Relaxed crystal structures

Rb2LiGdH6 (Fm-3m), relaxed in r2SCAN+rVV10:
{"group": "Fm-3m", "cell": {"a": 8.717}, "sites": [["Gd", "4a", 0, 0, 0], ["Li", "4b", 0.5, 0.5, 0.5], ["Rb", "8c", 0.25, 0.25, 0.25], ["H", "24e", 0.2532, 0, 0]]}

K5GdO4 (Pmmn), relaxed in r2SCAN+rVV10:
{"group": "Pmmn", "origin": 2, "cell": {"a": 8.522, "b": 8.275, "c": 6.223}, "sites": [["Gd", "2a", 0.25, 0.25, 0.2161], ["K", "2b", 0.25, 0.75, 0.1856], ["K", "8g", 0.5603, 0.513, 0.2581], ["O", "4e", 0.25, 0.0264, 0.4006], ["O", "4f", 0.0331, 0.25, 0.0271]]}

Rb2GdScO4 (Pnnm), relaxed in r2SCAN+rVV10:
{"group": "Pnnm", "cell": {"a": 12.845, "b": 5.866, "c": 3.381}, "sites": [["Gd", "2a", 0, 0, 0], ["Sc", "2d", 0, 0.5, 0.5], ["Rb", "4g", 0.2487, 0.6635, 0], ["O", "4g", 0.0857, 0.3482, 0], ["O", "4g", 0.4117, 0.3138, 0]]}

Rb4Gd2MgHfO8 (Cmcm), relaxed in r2SCAN+rVV10:
{"group": "Cmcm", "cell": {"a": 6.827, "b": 11.671, "c": 12.827}, "sites": [["Hf", "4a", 0, 0, 0], ["Mg", "4b", 0, 0.5, 0], ["Gd", "8d", 0.25, 0.25, 0], ["Rb", "4c", 0, 0.3388, 0.25], ["Rb", "4c", 0, 0.8307, 0.25], ["Rb", "8g", 0.2532, 0.0815, 0.25], ["O", "8f", 0, 0.1552, 0.0894], ["O", "8f", 0, 0.657, 0.0842], ["O", "16h", 0.2699, 0.4233, 0.0877]]}

Rb5Gd2Sc3O10 (Cmcm), relaxed in r2SCAN+rVV10:
{"group": "Cmcm", "cell": {"a": 3.355, "b": 29.047, "c": 12.83}, "sites": [["Sc", "4a", 0, 0, 0], ["Sc", "8f", 0, 0.2027, 0.0009], ["Gd", "8f", 0, 0.3987, 0.0001], ["Rb", "4c", 0, 0.1348, 0.25], ["Rb", "4c", 0, 0.3308, 0.25], ["Rb", "4c", 0, 0.5328, 0.25], ["Rb", "4c", 0, 0.7348, 0.25], ["Rb", "4c", 0, 0.9334, 0.25], ["O", "8f", 0, 0.0636, 0.0879], ["O", "8f", 0, 0.6713, 0.0877], ["O", "8f", 0, 0.2662, 0.0817], ["O", "8f", 0, 0.8611, 0.0889], ["O", "8f", 0, 0.4691, 0.0863]]}

Rb2GdScO4 (P-31m), relaxed in r2SCAN+rVV10:
{"group": "P-31m", "cell": {"a": 5.856, "c": 12.856}, "sites": [["Gd", "1a", 0, 0, 0], ["Sc", "2c", "1/3", "2/3", 0], ["Sc", "1b", 0, 0, 0.5], ["Gd", "2d", "1/3", "2/3", 0.5], ["Rb", "6k", 0.667, 0, 0.2478], ["O", "6k", 0.3515, 0, 0.0847], ["O", "6k", 0.3143, 0, 0.4106]]}

Rb2GdScO4 (Pbcn), relaxed in r2SCAN+rVV10:
{"group": "Pbcn", "cell": {"a": 12.86, "b": 6.778, "c": 5.84}, "sites": [["Gd", "4c", 0, 0.131, 0.25], ["Sc", "4c", 0, 0.6213, 0.25], ["Rb", "8d", 0.2517, 0.1237, 0.9184], ["O", "8d", 0.0886, 0.1403, 0.5961], ["O", "8d", 0.0854, 0.6122, 0.5732]]}
